Relaxed structures: Y2MnSi2

One point defect at a time was put into Y2MnSi2: Si vacancy (next to 3 Mn, 1 Si and 5 Y); Si-on-Mn antisite. The perfect cell has 30 atoms. Its lattice was held, and the atoms relaxed.

Y2MnSi2 (C2/m), spin-polarized, relaxed in PBEsol:
{"group": "C2/m", "cell": {"a": 10.561, "b": 4.123, "c": 9.931, "beta": 118.61}, "sites": [["Mn", "4i", 0.2265, 0.5, 0.8723], ["Si", "4i", 0.0041, 0.5, 0.378], ["Si", "4i", 0.142, 0.5, 0.0605], ["Y", "4i", 0.0053, 0, 0.1765], ["Y", "4i", 0.1878, 0, 0.609]]}

Y2MnSi2 (C2/m), spin-polarized, relaxed in r2SCAN:
{"group": "C2/m", "cell": {"a": 10.787, "b": 4.211, "c": 10.066, "beta": 117.93}, "sites": [["Mn", "4i", 0.226, 0.5, 0.8695], ["Si", "4i", 0.0108, 0.5, 0.3846], ["Si", "4i", 0.1367, 0.5, 0.0634], ["Y", "4i", 0.005, 0, 0.1777], ["Y", "4i", 0.1871, 0, 0.6068]]}

A neutral Si vacancy (next to 3 Mn, 1 Si and 5 Y) in Y2MnSi2 (C2/m), 30-atom cell, spin-polarized, relaxed in PBEsol:
29
Lattice="-5.2806 -6.1838 0.0098 -5.2806 6.1838 0.0098 4.7395 0 -8.727" pbc="T T T"
Si 0.647 -4.128 -8.177
Si 0.647 4.128 -8.177
Si 0.76 0 -8.139
Mn 1.759 -2.093 -7.597
Mn -3.537 0 -7.593
Mn 1.759 2.093 -7.597
Y -1.322 -2.036 -7.203
Y -6.643 0 -7.173
Y -1.322 2.036 -7.203
Si -2.284 -4.12 -5.414
Si -2.261 0 -5.409
Si -2.284 4.12 -5.414
Y -4.391 -2.056 -5.287
Y 0.871 0 -5.314
Y -4.391 2.056 -5.287
Y -1.442 -2.083 -3.413
Y -6.729 0 -3.367
Y -1.442 2.083 -3.413
Si -3.557 -4.138 -3.315
Si -3.518 0 -3.282
Si -3.557 4.138 -3.315
Y -4.451 -2.08 -1.525
Y 0.74 0 -1.542
Y -4.451 2.08 -1.525
Mn -7.576 -2.006 -1.117
Mn -2.291 0 -1.121
Mn -7.576 2.006 -1.117
Si -6.495 -4.107 -0.528
Si -6.495 4.107 -0.528

A neutral Si vacancy (next to 3 Mn, 1 Si and 5 Y) in Y2MnSi2 (C2/m), 30-atom cell, spin-polarized, relaxed in r2SCAN:
29
Lattice="-5.3935 -6.3161 -0.0333 -5.3935 6.3161 -0.0333 4.7694 0 -8.864" pbc="T T T"
Si 0.539 -4.219 -8.328
Si 0.607 0 -8.282
Si 0.539 4.219 -8.328
Mn -3.684 0 -7.773
Mn 1.724 -2.133 -7.704
Mn 1.724 2.133 -7.704
Y -6.85 0 -7.367
Y -1.401 -2.11 -7.318
Y -1.401 2.11 -7.318
Si -2.328 -4.214 -5.478
Si -2.324 0 -5.507
Si -2.328 4.214 -5.478
Y -4.522 -2.098 -5.423
Y 0.848 0 -5.388
Y -4.522 2.098 -5.423
Si -3.687 -4.215 -3.45
Y -1.503 -2.12 -3.508
Y -6.901 0 -3.547
Y -1.503 2.12 -3.508
Si -3.687 4.215 -3.45
Si -3.67 0 -3.444
Y -4.556 -2.124 -1.604
Y 0.761 0 -1.582
Y -4.556 2.124 -1.604
Mn -7.735 -2.036 -1.222
Mn -2.341 0 -1.195
Mn -7.735 2.036 -1.222
Si -6.568 -4.179 -0.611
Si -6.568 4.179 -0.611

A neutral Si-on-Mn antisite in Y2MnSi2 (C2/m), 30-atom cell, spin-polarized, relaxed in PBEsol:
30
Lattice="-5.2806 -6.1838 0.0098 -5.2806 6.1838 0.0098 4.7395 0 -8.727" pbc="T T T"
Si 0.704 -4.077 -8.196
Si 0.653 0 -8.163
Si 0.704 4.077 -8.196
Mn 1.753 -2.05 -7.649
Mn 1.753 2.05 -7.649
Si -3.647 0 -7.266
Y -1.344 -2.054 -7.208
Y -6.603 0 -7.162
Y -1.344 2.054 -7.208
Si -2.292 -4.121 -5.451
Si -2.292 4.121 -5.451
Y -4.384 -2.081 -5.286
Si -2.122 0 -5.282
Y 0.898 0 -5.318
Y -4.384 2.081 -5.286
Y -1.429 -2.079 -3.402
Y -6.721 0 -3.44
Y -1.429 2.079 -3.402
Si -3.545 -4.117 -3.316
Si -3.541 0 -3.295
Si -3.545 4.117 -3.316
Y -4.518 -2.049 -1.554
Y -4.518 2.049 -1.554
Y -9.718 0 -1.499
Mn -7.555 -2.147 -1.176
Mn -7.555 2.147 -1.176
Mn -2.319 0 -1.096
Si -6.607 0 -0.556
Si -6.472 -4.164 -0.519
Si -6.472 4.164 -0.519

A neutral Si-on-Mn antisite in Y2MnSi2 (C2/m), 30-atom cell, spin-polarized, relaxed in r2SCAN:
30
Lattice="-5.3935 -6.3161 -0.0333 -5.3935 6.3161 -0.0333 4.7694 0 -8.864" pbc="T T T"
Si 0.593 -4.219 -8.323
Si 0.488 0 -8.326
Si 0.593 4.219 -8.323
Mn 1.713 -2.092 -7.743
Mn 1.713 2.092 -7.743
Si -3.779 0 -7.464
Y -6.785 0 -7.357
Y -1.441 -2.105 -7.344
Y -1.441 2.105 -7.344
Si -2.332 -4.214 -5.504
Si -2.332 4.214 -5.504
Y -4.507 -2.104 -5.431
Si -2.208 0 -5.392
Y 0.868 0 -5.404
Y -4.507 2.104 -5.431
Y -6.895 0 -3.556
Si -3.682 -4.206 -3.466
Y -1.486 -2.112 -3.509
Y -1.486 2.112 -3.509
Si -3.682 4.206 -3.466
Si -3.695 0 -3.446
Y -4.614 -2.103 -1.623
Y 0.826 0 -1.561
Y -4.614 2.103 -1.623
Mn -7.721 -2.154 -1.275
Mn -7.721 2.154 -1.275
Mn -2.368 0 -1.166
Si -6.561 -4.24 -0.616
Si -6.64 0 -0.615
Si -6.561 4.24 -0.616
